Relaxed point defects in Hg2ZnSe3 (Cc)

Each is one defect in a periodic cell, named by the atoms that it adds and removes. Nearby atoms may have rearranged, and its site needn't be the most stable one. Unless it was free, the lattice is the bulk crystal's, which may come from another functional.

One interstitial Be atom (BeHg16Se24Zn8, charge +2), loosely relaxed in r2SCAN+rVV10:
49
Lattice="-6.0222 6.3553 6.8754 -6.0222 -6.3553 6.8754 8.5578 6.3553 6.8797" pbc="T T T"
Se 0.152 1.048 2.67
Hg -1.166 -1.105 3.422
Se -5.016 0.965 5.911
Se 2.596 5.521 6.035
Se -4.983 -2.991 6.081
Se -1.069 -1.138 6.11
Se -4.682 5.23 6.105
Se -1.171 3.28 6.322
Hg -2.527 0.943 6.549
Hg 1.658 3.203 6.567
Hg -5.959 -5.335 6.843
Zn 4.878 5.39 6.9
Hg -6.07 3.18 6.967
Zn -2.414 5.319 6.963
Be -0.802 2.613 8.372
Se -6.034 -0.827 9.372
Se -2.186 1.23 9.44
Se 1.119 2.961 9.383
Se -2.383 5.507 9.396
Se 4.881 5.532 9.354
Se -2.37 -3.359 9.511
Se 1.383 7.447 9.528
Se -6.076 2.977 9.591
Hg -7.151 -3.107 9.946
Hg -3.582 -1.215 10.286
Hg 0.15 5.267 10.317
Zn -3.575 7.407 10.349
Zn 3.662 7.39 10.348
Zn -7.301 1.024 10.373
Hg 4.094 3.295 10.397
Hg -3.563 3.361 10.382
Zn 0.065 0.983 10.476
Se -7.327 0.877 12.807
Se -3.577 7.202 12.792
Se 0.065 0.944 12.882
Se -3.632 3.403 13.023
Se 0.185 5.229 12.977
Se -0.016 9.751 12.994
Hg -1.036 7.434 13.635
Hg -8.485 3.075 13.723
Hg -4.912 1.235 13.766
Hg -1.13 3.098 13.835
Zn -4.817 5.371 13.843
Zn 2.464 5.379 13.784
Se -4.805 5.485 16.278
Se -1.003 7.424 16.349
Se -1.171 3.044 16.502
Hg -5.852 3.272 17.233
Hg -2.322 5.32 17.206

One interstitial Be atom (BeHg16Se24Zn8), loosely relaxed in r2SCAN+rVV10:
49
Lattice="-6.0222 6.3553 6.8754 -6.0222 -6.3553 6.8754 8.5578 6.3553 6.8797" pbc="T T T"
Se -0.026 1.2 2.671
Hg -1.197 -1.06 3.218
Se -1.04 -1.114 5.977
Se -4.944 5.265 5.964
Se -4.718 0.971 6.062
Se 2.328 5.257 6.083
Se -4.728 -3.049 6.215
Se -1.145 3.481 6.165
Be 0.131 5.344 6.588
Zn -2.743 5.309 6.914
Hg -2.214 0.995 7.02
Zn 4.718 5.369 7.02
Hg 1.735 2.65 7.41
Hg 0.026 5.416 8.88
Se -6.049 -0.879 9.264
Se -2.753 5.42 9.368
Se 4.763 5.481 9.443
Se -6.239 2.937 9.545
Se -2.403 -3.426 9.596
Se -2.226 1.094 9.638
Se 1.239 3.033 9.879
Se 1.485 7.541 10.052
Hg -3.533 -1.131 10.224
Zn -7.342 0.897 10.334
Hg -3.716 3.188 10.292
Zn -3.768 7.372 10.316
Hg -7.257 -2.94 10.413
Zn 0.082 0.994 10.456
Hg 3.844 3.211 10.466
Zn 3.837 7.489 10.513
Se 0.396 5.272 12.516
Se -7.222 0.704 12.771
Se -3.478 7.15 12.753
Se -0.069 0.85 12.889
Se -3.498 3.397 12.963
Se -0.159 9.734 13.104
Hg 2.474 1.129 13.747
Hg -0.779 3.319 13.655
Zn -4.8 5.325 13.723
Zn 2.542 5.326 13.685
Hg -0.792 7.2 13.686
Hg 2.437 9.438 13.758
Hg -8.125 3.044 13.857
Hg -4.166 1.385 14.392
Se -4.887 5.484 16.168
Se -1.141 3.049 16.312
Se -1.042 7.395 16.338
Hg -2.39 5.238 17.032
Hg -5.89 3.39 17.356

One interstitial Be atom (BeHg16Se24Zn8, charge +1, atomic moments summing to 0.6 μB), loosely relaxed in r2SCAN+rVV10:
49
Lattice="-6.0222 6.3553 6.8754 -6.0222 -6.3553 6.8754 8.5578 6.3553 6.8797" pbc="T T T"
Se 0 1.183 2.669
Hg -1.193 -1.057 3.237
Se -1.034 -1.112 5.982
Se -4.767 0.985 6.015
Se -4.96 5.261 5.957
Se -4.761 -3.068 6.2
Se 2.28 5.276 6.169
Se -1.146 3.476 6.252
Be 0.1 5.318 6.627
Zn -2.749 5.342 6.83
Hg -2.301 0.923 7.042
Zn 4.742 5.359 7.016
Hg 1.776 2.656 7.29
Hg -0.041 5.312 9.196
Se -6.108 -0.921 9.268
Se -2.727 5.456 9.279
Se 4.778 5.477 9.43
Se -2.427 -3.361 9.64
Se -2.257 1.055 9.65
Se -6.213 2.942 9.569
Se 1.27 3 9.771
Se 1.419 7.518 9.823
Hg -3.68 3.197 10.226
Hg -3.665 -1.116 10.274
Zn -3.741 7.403 10.303
Zn -7.265 0.89 10.409
Zn 0.059 0.985 10.427
Hg -7.234 -3.002 10.496
Hg 3.891 3.214 10.457
Zn 3.769 7.451 10.465
Se 0.399 5.273 12.528
Se -3.433 7.114 12.723
Se -7.161 0.749 12.876
Se -0.085 0.858 12.859
Se -3.416 3.508 12.885
Se -0.157 9.723 13.077
Hg 2.444 1.108 13.744
Hg -0.729 3.315 13.731
Zn -4.794 5.336 13.727
Zn 2.565 5.329 13.658
Hg -0.766 7.203 13.74
Hg 2.426 9.447 13.79
Hg -8.2 3.129 13.913
Hg -4.141 1.481 14.196
Se -4.851 5.479 16.174
Se -1.129 3.022 16.357
Se -0.977 7.392 16.389
Hg -2.347 5.239 17.021
Hg -5.905 3.393 17.333
